Relaxed structures from a DFT study of these cases:
- an O vacancy with added F near the interface of amorphous SiO2 on amorphous InGaZnO4
- an O vacancy near the interface of amorphous SiO2 on amorphous InGaZnO4

They can include metastable forms and reference structures, such as a clean host or a free molecule. Learned potentials proposed many of the starting structures, and made any amorphous part.

A periodic cell (FGa20In20O149Si35Zn20, charge +2, net moment 1 μB), relaxed in r2SCAN:
245
Lattice="11 0 0 0 11 0 0 0 26.3236" pbc="T T T"
Si 9.32 10.097 0.122
O 4.738 10.28 0.126
O 7.629 9.974 0.2
O 6.729 1.9 0.406
O 9.762 0.561 0.513
O 1.565 7.472 0.519
Zn 8.84 2.166 0.611
O 4.657 3.753 0.584
Zn 0.457 5.792 0.585
Ga 6.287 0.167 0.735
O 2.173 2.505 0.749
O 2.075 10.408 0.827
In 5.416 5.803 0.911
O 9.546 6.023 1.003
O 6.63 7.492 1.171
O 10.015 9.042 1.177
In 8.626 7.585 1.882
Ga 0.941 8.745 1.87
Zn 3.033 3.88 1.97
In 1.9 1.006 2.202
O 9.078 3.228 2.209
O 1.09 4.74 2.201
O 6.075 10.822 2.513
O 4.331 5.422 2.686
Zn 4.637 9.4 2.653
O 2.75 8.466 2.824
Ga 10.726 3.62 2.871
O 0.011 7.494 3.083
O 6.042 2.864 3.196
O 0.75 10.253 3.165
O 3.521 10.95 3.332
O 0.496 2.037 3.378
Zn 7.887 2.48 3.483
O 3.183 2.564 3.472
Zn 3.708 7.01 3.735
O 8.191 8.569 3.677
Ga 5.581 4.536 3.788
O 7.043 5.652 3.924
Zn 0.852 5.924 3.874
Zn 7.427 10.306 3.856
In 5.039 1.236 4.008
Ga 2.279 9.828 4.136
O 5.169 8.261 4.249
O 8.578 0.837 4.269
O 10.402 4.537 4.513
In 10.671 0.609 4.673
In 10.004 8.187 4.771
Zn 6.871 7.435 4.855
O 2.452 6.162 4.953
Ga 2.571 2.228 5.183
O 6.201 10.934 5.291
O 1.766 0.585 5.442
In 8.44 4.944 5.352
O 4.807 4.606 5.465
O 7.317 3.168 5.633
O 2.685 9.033 5.71
O 8.639 6.962 5.85
O 10.559 9.851 5.787
Zn 5.062 9.36 5.944
O 4.272 1.904 5.959
O 0.241 7.024 6.109
O 10.12 1.859 6.341
O 1.886 3.577 6.309
Zn 10.884 3.663 6.318
Ga 3.188 4.986 6.279
In 7.914 1.222 6.378
Ga 1.956 7.528 6.489
Ga 5.662 3.512 6.744
O 6.233 7.971 6.901
O 9.456 4.771 7.29
In 2.042 10.495 7.26
O 3.204 6.459 7.415
Ga 10.027 6.624 7.479
Zn 10.014 9.83 7.64
O 4.278 10.159 7.572
O 8.139 10.508 7.558
Ga 4.542 0.977 7.693
O 6.159 1.858 7.663
O 6.531 4.907 7.762
O 4.009 3.949 7.914
Ga 7.522 8.792 7.936
Zn 5.346 6.612 8.058
O 1.61 8.623 8.179
O 2.778 1.271 8.31
Zn 10.382 1.671 8.334
O 9.238 8.104 8.296
O 8.516 2.228 8.501
Ga 2.423 3.079 8.46
O 0.328 10.99 8.464
Ga 7.968 4.036 8.617
O 0.438 6.132 8.725
O 0.58 3.23 8.788
Ga 6.881 1.463 9.444
In 2.311 6.985 9.404
O 4.401 7.608 9.496
Ga 10.806 4.69 9.643
O 5.09 0.682 9.712
O 6.869 9.024 9.661
In 4.796 9.589 9.761
Zn 4.927 4.195 9.854
O 8.965 4.976 9.885
Zn 0.889 9.627 9.941
O 6.676 3.264 10.05
O 3.187 3.094 10.263
O 3.429 5.619 10.626
O 6.22 5.929 10.627
O 2.816 10.091 10.675
In 3.063 1.12 10.779
O 10.275 10.339 10.79
O 7.67 0.689 10.944
In 8.346 9.599 10.983
Ga 7.956 5.955 11.094
O 1.348 8.038 11.079
O 0.534 4.979 11.318
Ga 4.758 6.729 11.376
O 9.687 2.576 11.467
Zn 2.395 4.267 11.572
Ga 10.477 0.922 11.749
O 8.96 7.352 11.675
O 1.207 1.561 11.861
In 7.66 2.633 11.952
O 4.743 8.517 12.031
In 0.145 6.913 12.347
F 7.843 4.723 12.531
Zn 10.685 3.815 12.634
O 5.689 2.658 12.662
In 2.68 9.027 12.691
O 3.575 0.976 12.846
O 7.582 9.444 12.928
O 4.481 5.763 13.155
O 9.869 0.052 13.343
O 2.115 7.001 13.445
Si 4.983 1.423 13.531
O 2.376 4.261 13.489
Ga 5.734 9.15 13.539
O 5.91 0.105 13.606
O 10.272 5.494 13.636
Zn 8.526 7.875 13.616
O 10.438 8.425 13.67
Zn 7.877 0.181 13.847
O 1.334 10.305 13.77
In 1.79 1.607 13.929
Si 2.996 5.721 13.912
O 8.186 2.091 14.058
O 10.846 2.602 14.105
Si 10.788 9.93 14.123
In 5.285 4.072 14.322
O 6.556 7.654 14.365
O 4.037 9.242 14.486
O 4.641 2.209 14.887
Si 9.47 2.542 14.981
Si 9.783 5.462 15.179
O 8.639 6.646 15.34
O 6.51 5.13 15.423
O 9.147 4.029 15.526
O 3.424 5.654 15.497
Si 6.974 6.631 15.56
O 10.32 10.058 15.677
O 1.969 1.925 15.895
O 0.027 5.743 16.145
Si 4.035 9.669 16.075
O 9.717 1.562 16.233
O 5.371 10.556 16.263
O 7.866 10.799 16.419
O 2.727 10.491 16.513
Si 9.473 0.025 16.661
O 4.412 3.785 16.97
Si 3.528 5.133 17.05
O 6.6 7.246 16.998
O 4.215 8.405 17.043
Si 2.404 0.982 17.114
Si 6.48 0.195 17.227
O 6.255 1.796 17.332
O 2.04 4.905 17.628
Si 0.534 5.515 17.656
O 3.712 1.483 17.944
Si 4.92 2.551 17.894
Si 5.243 7.465 17.863
O 4.386 6.105 18.016
O 1.213 0.915 18.197
O 9.874 10.755 18.186
O 0.558 6.994 18.308
O 10.539 4.545 18.485
O 6.459 10.567 18.714
Si 10.875 0.706 19.057
O 10.036 2.07 19.287
O 5.764 8.092 19.266
O 5.309 3.129 19.356
O 2.593 8.088 19.614
Si 10.315 3.578 19.769
Si 1.142 7.378 19.753
Si 5.865 9.61 19.878
O 4.332 9.956 20.282
O 3.114 4.03 20.424
O 0.256 0.036 20.462
O 0.158 8.405 20.517
Si 4.697 3.868 20.646
O 1.314 6.024 20.605
O 0.649 3.505 20.665
O 9.108 4.128 20.72
O 5.27 5.374 20.849
Si 3.33 8.83 20.861
Si 1.762 4.563 21.102
O 6.708 9.761 21.24
Si 0.607 9.736 21.341
O 4.072 7.677 21.743
O 2.184 9.599 21.702
O 4.977 3.01 21.985
Si 5.021 6.407 22.071
Si 8.827 3.967 22.306
O 6.488 6.948 22.442
O 7.543 3.035 22.559
O 1.917 4.669 22.701
O 10.833 9.833 22.734
O 6.063 0.83 22.847
Si 6.742 10.363 22.767
O 8.909 8.042 22.873
Si 6.102 2.427 22.984
O 10.167 3.415 23.021
O 8.55 5.406 23.075
O 8.323 10.605 23.081
Si 7.86 6.887 23.248
O 4.369 5.552 23.316
Si 9.434 9.491 23.417
O 6.077 9.379 23.845
Si 2.925 5.041 23.893
O 5.751 2.872 24.511
Si 10.584 3.423 24.59
O 2.362 6.333 24.716
O 0.749 2.335 24.845
O 2.98 3.689 24.808
O 7.581 6.939 24.859
O 9.699 9.472 25.005
O 2.84 9.077 25.085
O 3.002 0.91 25.165
O 10.915 4.916 25.189
O 9.147 3.157 25.343
Si 2.259 2.362 25.447
In 8.717 5.264 25.621
In 6.184 8.458 25.637
Si 2.759 7.558 25.699
Si 3.146 10.456 25.919
Si 5.948 3.211 26.078
O 4.315 7.268 26.175
O 6.883 4.549 26.296

A periodic cell (FGa20In20O149Si35Zn20, charge +1), relaxed in HSE06:
245
Lattice="11 0 0 0 11 0 0 0 26.3236" pbc="T T T"
O 4.758 10.318 0.036
Si 9.314 10.086 0.096
O 7.623 9.972 0.19
O 9.761 0.554 0.416
O 6.721 1.906 0.409
O 1.565 7.495 0.524
Zn 8.852 2.159 0.567
O 4.654 3.764 0.57
Zn 0.438 5.814 0.592
Ga 6.277 0.168 0.719
O 2.174 2.504 0.734
O 2.132 10.444 0.824
In 5.399 5.807 0.909
O 9.53 6.055 0.998
O 6.646 7.467 1.121
O 10.005 9.053 1.17
In 8.617 7.614 1.865
Ga 0.941 8.736 1.904
Zn 3.016 3.877 1.976
In 1.911 1.01 2.201
O 9.086 3.215 2.172
O 1.07 4.74 2.198
O 6.051 10.808 2.486
O 4.336 5.419 2.682
Zn 4.618 9.406 2.709
O 2.734 8.475 2.842
Ga 10.716 3.607 2.863
O 0.003 7.495 3.091
O 0.754 10.262 3.138
O 6.024 2.848 3.215
O 0.48 2.018 3.349
Zn 7.879 2.471 3.43
O 3.511 10.956 3.36
O 3.159 2.551 3.462
Zn 3.686 7.008 3.75
O 8.181 8.562 3.656
Ga 5.566 4.521 3.799
Zn 7.421 10.314 3.839
O 7.028 5.623 3.931
Zn 0.828 5.913 3.896
In 5.032 1.227 4.024
O 8.568 0.848 4.245
Ga 2.251 9.849 4.156
O 5.156 8.245 4.256
O 10.377 4.522 4.499
In 10.648 0.619 4.662
Zn 6.864 7.42 4.833
In 9.98 8.171 4.767
O 2.439 6.151 4.96
Ga 2.554 2.21 5.178
In 8.433 4.936 5.347
O 6.189 10.934 5.273
O 1.74 0.572 5.433
O 4.784 4.585 5.469
O 7.302 3.181 5.65
O 2.652 9.033 5.714
O 10.526 9.848 5.734
O 8.631 6.946 5.822
O 4.247 1.886 5.944
Zn 5.077 9.369 5.951
O 0.235 7.026 6.105
O 10.096 1.857 6.32
O 1.865 3.571 6.266
Zn 10.867 3.648 6.321
Ga 3.164 4.967 6.284
In 7.911 1.234 6.36
Ga 1.948 7.529 6.511
Ga 5.655 3.515 6.75
O 6.232 7.979 6.908
O 9.439 4.779 7.282
In 2.019 10.489 7.267
O 3.199 6.441 7.418
Ga 10.026 6.619 7.472
O 8.136 10.504 7.505
O 6.131 1.854 7.65
Zn 10.009 9.83 7.603
O 4.257 10.163 7.572
Ga 4.513 0.981 7.682
O 6.497 4.898 7.785
O 3.972 3.922 7.91
Ga 7.522 8.804 7.928
Zn 5.318 6.636 8.042
O 1.627 8.601 8.174
O 2.757 1.262 8.288
Zn 10.37 1.652 8.324
O 9.227 8.098 8.261
O 0.322 10.963 8.445
O 8.489 2.228 8.483
Ga 2.408 3.05 8.49
Ga 7.956 4.033 8.612
O 0.432 6.13 8.725
O 0.568 3.235 8.77
Ga 6.848 1.479 9.43
In 2.303 6.99 9.415
O 4.389 7.63 9.505
Ga 10.808 4.689 9.646
O 6.86 9.066 9.644
O 5.06 0.692 9.7
In 4.777 9.608 9.727
Zn 4.914 4.19 9.83
O 8.966 4.951 9.886
O 6.665 3.273 10.042
Zn 0.885 9.641 9.974
O 3.167 3.068 10.276
O 3.463 5.611 10.601
O 6.248 5.968 10.626
O 2.841 10.097 10.72
In 3.092 1.115 10.845
O 10.246 10.342 10.814
O 7.634 0.705 10.916
In 8.312 9.663 10.97
Ga 7.976 5.944 11.098
O 1.369 8.018 11.101
O 0.551 4.979 11.31
Ga 4.773 6.742 11.352
O 9.712 2.552 11.483
Zn 2.415 4.288 11.575
O 8.988 7.317 11.691
Ga 10.487 0.903 11.779
O 1.224 1.505 11.903
In 7.697 2.608 11.916
O 4.742 8.495 12.063
In 0.156 6.899 12.356
F 7.807 4.705 12.53
O 5.736 2.644 12.633
Zn 10.722 3.796 12.642
In 2.688 8.987 12.704
O 3.601 1.042 12.907
O 7.578 9.444 12.906
O 4.5 5.75 13.153
O 9.894 0.036 13.385
O 2.388 4.27 13.486
O 2.143 6.987 13.461
Ga 5.745 9.15 13.546
O 5.922 0.108 13.628
Si 5.031 1.452 13.562
O 10.286 5.479 13.642
Zn 8.538 7.877 13.595
O 10.452 8.405 13.688
O 1.352 10.264 13.799
Zn 7.89 0.174 13.852
Si 3.022 5.706 13.927
In 1.783 1.56 13.963
O 8.22 2.083 14.044
O 10.879 2.586 14.129
Si 10.804 9.903 14.149
In 5.41 4.106 14.224
O 6.599 7.691 14.418
O 4.059 9.246 14.503
O 4.782 2.285 14.9
Si 9.495 2.524 14.976
Si 9.8 5.443 15.178
O 8.668 6.629 15.348
O 6.502 5.164 15.448
O 9.165 4.01 15.525
O 3.439 5.646 15.509
Si 7.015 6.645 15.588
O 10.328 10.03 15.702
O 2.017 1.853 15.911
O 0.04 5.725 16.149
Si 4.068 9.656 16.09
O 9.725 1.541 16.231
O 5.381 10.572 16.281
O 7.878 10.793 16.449
O 2.752 10.434 16.57
Si 9.485 0.011 16.671
O 4.394 3.764 17.031
O 6.67 7.234 17.044
O 4.289 8.388 17.04
Si 2.434 0.938 17.14
Si 3.552 5.129 17.055
Si 6.493 0.194 17.247
O 6.273 1.79 17.381
O 2.06 4.942 17.644
Si 0.546 5.517 17.656
Si 4.922 2.53 17.924
Si 5.295 7.447 17.874
O 3.738 1.44 17.974
O 4.426 6.097 18.012
O 1.25 0.874 18.232
O 9.894 10.748 18.195
O 0.537 6.995 18.31
O 10.562 4.539 18.486
O 6.471 10.547 18.725
Si 10.9 0.688 19.065
O 10.075 2.06 19.279
O 5.785 8.078 19.286
O 5.305 3.095 19.393
O 2.581 8.101 19.599
Si 1.139 7.378 19.744
Si 10.327 3.569 19.76
Si 5.875 9.598 19.884
O 4.341 9.94 20.284
O 0.242 0.023 20.482
O 3.109 4.002 20.468
O 0.16 8.394 20.525
O 1.338 6.024 20.586
O 0.643 3.518 20.68
Si 4.692 3.842 20.671
O 9.099 4.096 20.691
Si 3.327 8.823 20.848
O 5.259 5.351 20.86
Si 1.759 4.57 21.113
O 6.715 9.771 21.24
Si 0.609 9.722 21.349
O 4.055 7.659 21.722
O 2.188 9.594 21.695
O 4.982 2.992 22.01
Si 5.007 6.399 22.063
Si 8.821 3.961 22.279
O 6.468 6.947 22.429
O 7.549 3.021 22.547
O 1.894 4.71 22.709
O 10.846 9.798 22.747
O 8.895 8.033 22.836
Si 6.764 10.359 22.767
O 6.084 0.822 22.872
Si 6.117 2.419 22.996
O 10.162 3.434 23.005
O 8.535 5.408 23.003
O 8.347 10.597 23.064
Si 7.851 6.875 23.212
O 4.349 5.561 23.311
Si 9.434 9.464 23.405
O 6.114 9.362 23.834
Si 2.908 5.062 23.898
O 5.774 2.877 24.516
Si 10.568 3.464 24.575
O 2.364 6.352 24.729
O 0.73 2.378 24.843
O 2.965 3.705 24.799
O 7.584 6.917 24.821
O 9.668 9.412 24.992
O 2.973 0.928 25.123
O 2.832 9.094 25.08
O 10.889 4.952 25.177
O 9.132 3.199 25.319
Si 2.242 2.377 25.436
In 8.702 5.282 25.64
In 6.196 8.453 25.622
Si 2.757 7.583 25.707
Si 3.156 10.485 25.891
Si 5.95 3.219 26.084
O 4.311 7.287 26.179
O 6.873 4.56 26.306

A periodic cell (FGa20In20O150Si35Zn20, charge +1), relaxed in r2SCAN:
246
Lattice="11 0 0 0 11 0 0 0 26.3236" pbc="T T T"
O 6.857 4.534 0.016
Si 9.296 10.084 0.121
O 4.686 10.277 0.146
O 7.6 9.957 0.199
O 6.687 1.88 0.419
O 9.739 0.55 0.483
O 1.527 7.461 0.526
Zn 8.814 2.149 0.587
O 4.614 3.751 0.572
Zn 0.417 5.785 0.552
O 2.135 2.509 0.717
Ga 6.252 0.142 0.755
In 5.373 5.793 0.919
O 2.016 10.402 0.852
O 9.511 6.041 0.968
O 6.573 7.491 1.161
O 9.978 9.035 1.192
In 8.562 7.578 1.851
Ga 0.894 8.715 1.89
Zn 3.004 3.875 1.956
O 9.036 3.277 2.143
In 1.896 1.027 2.185
O 1.069 4.728 2.152
O 6.043 10.791 2.53
O 4.297 5.419 2.693
Zn 4.61 9.386 2.683
Ga 10.687 3.619 2.817
O 2.711 8.462 2.831
O 10.985 7.434 3.063
O 5.974 2.859 3.153
O 0.424 2.006 3.275
O 0.633 10.154 3.273
O 3.475 10.947 3.317
O 3.103 2.539 3.434
Zn 7.833 2.5 3.396
O 8.146 8.53 3.663
Ga 5.555 4.525 3.794
Zn 0.877 5.879 3.828
Zn 3.695 7.012 3.756
O 7.003 5.662 3.918
Zn 7.423 10.293 3.89
In 5.016 1.224 4.016
O 8.555 0.867 4.143
Ga 2.249 9.833 4.14
O 5.136 8.27 4.292
O 10.407 4.536 4.465
In 10.595 0.631 4.611
In 9.938 8.113 4.709
Zn 6.834 7.411 4.915
O 2.425 6.159 4.95
Ga 2.494 2.179 5.155
In 8.445 4.913 5.302
O 6.222 10.973 5.312
O 1.627 0.534 5.416
O 7.295 3.193 5.547
O 4.761 4.569 5.458
O 2.629 9.053 5.72
O 4.143 1.756 5.886
O 8.644 6.902 5.858
O 10.047 9.849 5.947
Zn 5.115 9.373 5.989
O 0.193 7.175 6.118
O 1.854 3.565 6.229
In 7.896 1.262 6.32
O 10.084 1.849 6.265
Zn 10.89 3.627 6.304
Ga 3.157 4.96 6.323
Ga 1.953 7.508 6.449
O 8.645 10.081 6.359
Ga 5.701 3.65 6.781
O 6.333 8.026 6.928
O 9.479 4.713 7.244
In 2.141 10.543 7.287
O 3.022 6.411 7.442
Ga 9.999 6.545 7.442
O 6.101 2 7.577
O 4.295 10.178 7.574
Ga 4.559 1.019 7.654
O 6.66 4.987 7.711
Ga 7.677 8.913 7.827
O 3.992 3.952 7.9
Zn 10.636 9.32 7.985
F 7.207 10.837 8.045
O 1.543 8.645 8.142
O 2.813 1.294 8.278
Zn 10.401 1.617 8.282
O 9.275 8.076 8.3
O 8.516 2.16 8.389
O 0.393 10.992 8.429
Ga 2.437 3.057 8.527
Zn 5.823 6.726 8.453
Ga 8.002 3.988 8.602
O 0.382 6.143 8.72
O 0.59 3.229 8.755
Ga 6.89 1.397 9.376
In 2.306 6.991 9.39
O 4.388 7.665 9.479
Ga 10.809 4.675 9.648
O 6.967 8.881 9.594
O 5.098 0.705 9.688
In 4.899 9.613 9.755
O 6.698 3.251 9.912
Zn 4.93 4.149 9.865
O 8.971 4.922 9.887
Zn 1.076 9.788 10.202
O 3.223 3.078 10.286
O 6.25 6.018 10.45
O 3.461 5.612 10.587
O 2.944 10.138 10.774
O 10.338 10.353 10.803
O 7.716 0.636 10.859
In 3.253 1.156 10.995
In 8.404 9.557 10.956
O 1.428 8.024 11.089
Ga 7.94 5.819 11.21
O 0.553 4.986 11.312
O 9.776 2.539 11.381
Ga 4.774 6.728 11.351
Zn 2.39 4.296 11.547
O 8.965 7.285 11.659
Ga 10.587 0.927 11.797
In 7.739 2.608 11.809
O 1.311 1.581 11.918
O 4.812 8.494 12.053
O 5.707 2.48 12.336
In 0.184 6.909 12.352
Zn 10.549 3.859 12.594
O 7.642 4.611 12.571
In 2.755 8.931 12.78
O 7.617 9.448 12.876
O 3.621 1.097 13.087
O 4.588 5.7 13.084
O 9.948 0.059 13.362
O 2.219 6.864 13.392
O 2.461 4.167 13.47
Si 5.132 1.522 13.552
O 10.248 5.514 13.636
Zn 8.536 7.848 13.581
Ga 5.791 9.182 13.56
O 5.953 0.116 13.652
Zn 7.934 0.191 13.737
O 10.428 8.398 13.657
O 1.386 10.169 13.742
In 5.998 4.209 13.903
Si 3.136 5.613 13.912
In 1.898 2.018 13.971
O 8.225 2.09 13.993
O 10.858 2.68 14.1
Si 10.846 9.895 14.115
O 6.643 7.722 14.413
O 4.101 9.203 14.527
O 5.154 2.524 14.791
Si 9.477 2.542 14.953
Si 9.776 5.45 15.185
O 8.668 6.645 15.408
O 9.101 4.022 15.509
O 3.436 5.648 15.498
O 6.384 5.274 15.554
Si 7.01 6.713 15.644
O 10.348 10.025 15.668
O 2.113 2.01 15.949
O 0.055 5.679 16.124
Si 4.061 9.69 16.098
O 9.736 1.543 16.189
O 5.383 10.6 16.278
O 2.74 10.511 16.502
O 7.895 10.772 16.468
Si 9.503 0.005 16.637
Si 3.595 5.113 17.028
Si 2.468 1.004 17.129
O 4.396 3.734 17.067
O 6.661 7.391 17.064
O 4.233 8.458 17.113
Si 6.512 0.185 17.255
O 6.317 1.783 17.414
O 2.094 4.95 17.638
Si 0.578 5.509 17.634
Si 4.961 2.522 17.945
Si 5.267 7.492 17.893
O 3.787 1.41 17.999
O 4.459 6.105 17.982
O 1.261 0.95 18.204
O 9.936 10.754 18.161
O 0.547 6.997 18.28
O 10.58 4.543 18.476
O 6.456 10.521 18.733
Si 10.915 0.715 19.034
O 10.054 2.067 19.271
O 5.734 8.067 19.344
O 5.34 3.087 19.426
O 2.575 8.102 19.609
Si 10.323 3.576 19.748
Si 1.125 7.385 19.724
Si 5.85 9.599 19.909
O 4.321 9.957 20.33
O 3.104 4.029 20.419
O 0.268 0.042 20.451
O 0.135 8.406 20.496
O 1.302 6.032 20.582
O 0.636 3.51 20.677
Si 4.681 3.854 20.666
O 9.095 4.122 20.685
O 5.255 5.361 20.877
Si 3.304 8.826 20.869
Si 1.752 4.575 21.084
Si 0.582 9.733 21.327
O 6.699 9.768 21.269
O 2.152 9.581 21.717
O 4.022 7.659 21.758
O 4.919 3.018 22.032
Si 4.991 6.407 22.08
Si 8.795 3.966 22.266
O 6.452 6.971 22.446
O 7.504 3.043 22.523
O 1.904 4.695 22.685
O 10.788 9.835 22.712
Si 6.711 10.369 22.791
O 6.039 0.838 22.867
O 8.877 8.039 22.878
Si 6.075 2.436 22.991
O 10.129 3.41 22.993
O 8.515 5.404 23.038
O 8.287 10.601 23.136
Si 7.828 6.88 23.238
O 4.352 5.562 23.343
Si 9.408 9.484 23.425
Si 2.903 5.037 23.888
O 6.019 9.392 23.86
O 5.755 2.884 24.524
Si 10.538 3.412 24.561
O 2.325 6.312 24.733
O 0.708 2.327 24.814
O 2.952 3.667 24.777
O 7.543 6.916 24.851
O 9.689 9.44 25.012
O 2.788 9.068 25.106
O 2.945 0.886 25.165
O 10.869 4.901 25.168
O 9.098 3.14 25.307
Si 2.216 2.351 25.422
In 8.675 5.239 25.613
In 6.141 8.444 25.629
Si 2.719 7.544 25.708
Si 3.095 10.445 25.94
Si 5.92 3.201 26.096
O 4.276 7.258 26.175

A periodic cell (FGa20In20O150Si35Zn20, net moment 1 μB), relaxed in r2SCAN:
246
Lattice="11 0 0 0 11 0 0 0 26.3236" pbc="T T T"
O 6.867 4.535 0.011
Si 9.276 10.11 0.123
O 7.584 9.983 0.208
O 6.684 1.895 0.413
O 4.637 10.309 0.355
O 9.71 0.578 0.489
O 1.531 7.5 0.542
O 4.612 3.767 0.565
Zn 0.457 5.808 0.61
Zn 8.802 2.189 0.687
O 2.072 2.594 0.734
Ga 6.283 0.173 0.827
O 1.92 10.47 0.797
In 5.421 5.796 0.945
O 9.564 6.031 1.07
O 6.741 7.412 1.169
O 9.966 9.055 1.175
Ga 0.811 8.822 1.912
Zn 2.951 3.968 1.969
In 8.694 7.571 2.065
In 1.766 1.091 2.175
O 9.034 3.238 2.272
O 1.032 4.837 2.277
Zn 4.524 9.51 2.512
O 6.125 10.894 2.614
O 4.305 5.449 2.683
O 2.464 8.536 2.863
Ga 10.637 3.747 2.961
O 0.635 10.412 3.144
O 3.422 0 3.18
O 6.038 2.977 3.174
O 10.752 7.6 3.188
O 3.144 2.604 3.366
O 0.478 2.183 3.47
Zn 7.866 2.591 3.647
Zn 3.506 7.054 3.593
In 4.954 1.318 3.817
Ga 5.567 4.612 3.829
O 8.068 8.589 3.821
O 7.087 5.692 4.003
Zn 0.677 6.061 3.999
O 4.991 8.28 3.951
Ga 2.179 9.968 4.16
Zn 7.277 10.348 4.234
O 8.501 0.885 4.382
O 10.241 4.679 4.579
In 10.64 0.679 4.685
Zn 6.594 7.449 4.671
O 2.385 6.226 4.911
In 9.856 8.363 4.966
Ga 2.55 2.329 5.097
O 1.882 0.633 5.374
O 5.681 10.927 5.357
O 4.845 4.778 5.503
O 7.328 3.196 5.653
In 8.274 5.111 5.68
O 2.724 9.073 5.682
O 4.36 2.162 5.754
O 10.93 9.894 5.784
Zn 4.787 9.129 5.869
O 0.183 7.088 6.132
O 1.904 3.655 6.209
O 10.209 1.936 6.341
Zn 10.909 3.775 6.293
Ga 3.177 5.074 6.251
O 8.608 7.155 6.274
In 8.077 1.318 6.522
Ga 1.897 7.617 6.498
O 8.28 10.108 6.51
O 6.079 7.818 6.597
Ga 5.636 3.535 6.748
Ga 4.755 0.776 7.008
In 2.071 10.558 7.281
O 9.564 4.836 7.398
O 2.936 6.424 7.434
Ga 7.63 8.589 7.396
O 6.742 4.935 7.643
Ga 10.106 6.736 7.632
Zn 10.087 9.97 7.577
O 4.332 10.076 7.605
O 6.194 1.739 7.656
O 4.102 3.987 7.912
O 3.082 1.266 8.003
O 1.618 8.672 8.18
Zn 10.52 1.783 8.368
Ga 2.599 2.96 8.447
Zn 5.84 6.73 8.439
O 9.382 8.33 8.432
O 0.386 0.092 8.454
O 8.607 2.225 8.474
Ga 8.005 3.987 8.663
O 0.753 3.285 8.752
O 0.361 6.219 8.918
F 7.881 10.788 8.962
O 6.839 8.486 9.133
In 2.324 6.957 9.405
Ga 6.896 1.344 9.521
O 4.358 7.565 9.512
In 4.882 9.527 9.635
Ga 10.837 4.641 9.66
Zn 4.928 4.119 9.844
O 6.688 3.221 9.933
O 8.984 4.798 10.024
Zn 1.001 9.619 9.96
O 5.346 0.466 10.162
O 3.278 2.925 10.25
In 8.518 9.098 10.391
O 6.249 5.953 10.461
O 3.468 5.494 10.568
O 2.887 10.06 10.697
O 10.304 10.183 10.727
In 3.362 1.024 10.989
O 1.428 7.966 11.114
O 7.942 0.948 11.173
Ga 7.923 5.818 11.227
O 0.606 4.857 11.323
Ga 4.747 6.655 11.336
O 9.846 2.448 11.369
Zn 2.474 4.138 11.539
O 9.058 7.223 11.525
Ga 10.578 0.75 11.663
O 1.31 1.412 11.885
In 7.786 2.899 11.905
O 4.756 8.412 12.032
O 7.503 9.379 12.283
O 5.723 2.558 12.406
In 0.227 6.804 12.354
Zn 10.853 3.71 12.666
O 7.567 4.786 12.702
In 2.725 8.913 12.7
Zn 7.96 0.188 13.077
O 3.694 1.022 13.088
O 4.53 5.689 13.084
Zn 8.537 8.036 13.328
O 9.938 10.98 13.288
O 2.389 4.168 13.446
O 2.176 6.885 13.437
Ga 5.802 9.204 13.398
O 6.057 0.09 13.579
Si 5.199 1.495 13.562
O 10.286 5.406 13.609
O 10.428 8.355 13.61
O 1.367 10.188 13.801
O 8.242 2.048 13.904
Si 3.067 5.591 13.896
In 1.807 1.52 13.965
In 5.873 4.213 13.985
O 10.882 2.525 14.129
Si 10.802 9.85 14.103
O 6.856 7.938 14.365
O 4.13 9.238 14.456
O 5.212 2.436 14.852
Si 9.445 2.458 14.915
Si 9.782 5.385 15.153
O 8.723 6.599 15.406
O 9.097 3.954 15.46
O 6.315 5.467 15.469
O 3.407 5.618 15.479
Si 7.1 6.827 15.575
O 10.291 9.974 15.64
O 2.15 1.948 15.883
Si 4.096 9.688 16.035
O 0.066 5.573 16.109
O 9.666 1.478 16.177
O 5.385 10.629 16.269
O 2.763 10.482 16.475
O 7.883 10.675 16.629
Si 9.471 10.945 16.647
O 4.427 3.745 17.041
Si 3.617 5.124 17.009
O 6.718 7.483 17.006
O 4.258 8.442 17.038
Si 2.505 0.979 17.097
Si 6.494 0.182 17.291
O 6.346 1.791 17.429
Si 0.586 5.453 17.622
O 2.131 4.97 17.662
Si 5.314 7.51 17.829
Si 4.979 2.529 17.925
O 4.522 6.112 17.931
O 3.811 1.413 17.966
O 10.023 10.695 18.139
O 1.309 0.953 18.182
O 0.481 6.943 18.267
O 10.633 4.46 18.485
O 6.35 10.575 18.791
Si 10.976 0.669 19.012
O 10.102 2.003 19.285
O 5.733 8.076 19.301
O 5.315 3.095 19.415
O 2.511 8.034 19.597
Si 1.046 7.344 19.712
Si 10.372 3.51 19.766
Si 5.781 9.589 19.922
O 4.235 9.897 20.32
O 0.357 -0.001 20.424
O 3.127 4.125 20.459
O 0.069 8.383 20.478
O 1.198 6.005 20.596
O 0.68 3.461 20.713
Si 4.699 3.863 20.673
O 9.128 4.039 20.685
O 5.352 5.334 20.901
Si 3.255 8.74 20.858
Si 1.741 4.587 21.119
Si 0.563 9.688 21.321
O 6.592 9.736 21.311
O 4.013 7.585 21.718
O 2.111 9.454 21.751
O 4.918 2.994 22.021
Si 5.022 6.381 22.087
Si 8.799 3.935 22.265
O 7.507 3.007 22.526
O 6.445 7.006 22.49
O 1.895 4.749 22.716
O 10.752 9.858 22.689
Si 6.66 10.35 22.826
O 6 0.825 22.899
O 8.511 5.401 22.945
O 8.883 8.038 22.87
Si 6.067 2.425 22.998
O 10.116 3.409 23.04
O 8.248 10.59 23.105
Si 7.854 6.858 23.224
O 4.376 5.537 23.341
Si 9.382 9.493 23.414
Si 2.918 5.066 23.91
O 6.006 9.404 23.951
O 5.75 2.901 24.519
Si 10.545 3.435 24.606
O 0.724 2.344 24.814
O 2.956 3.695 24.788
O 2.4 6.355 24.765
O 7.608 6.882 24.841
O 9.653 9.476 25.002
O 2.856 9.104 25.147
O 3.003 0.943 25.22
O 10.893 4.929 25.199
Si 2.222 2.39 25.448
O 9.128 3.171 25.392
In 8.71 5.269 25.724
In 6.259 8.403 25.685
Si 2.758 7.585 25.763
Si 3.088 10.49 25.996
Si 5.916 3.212 26.095
O 4.317 7.308 26.267
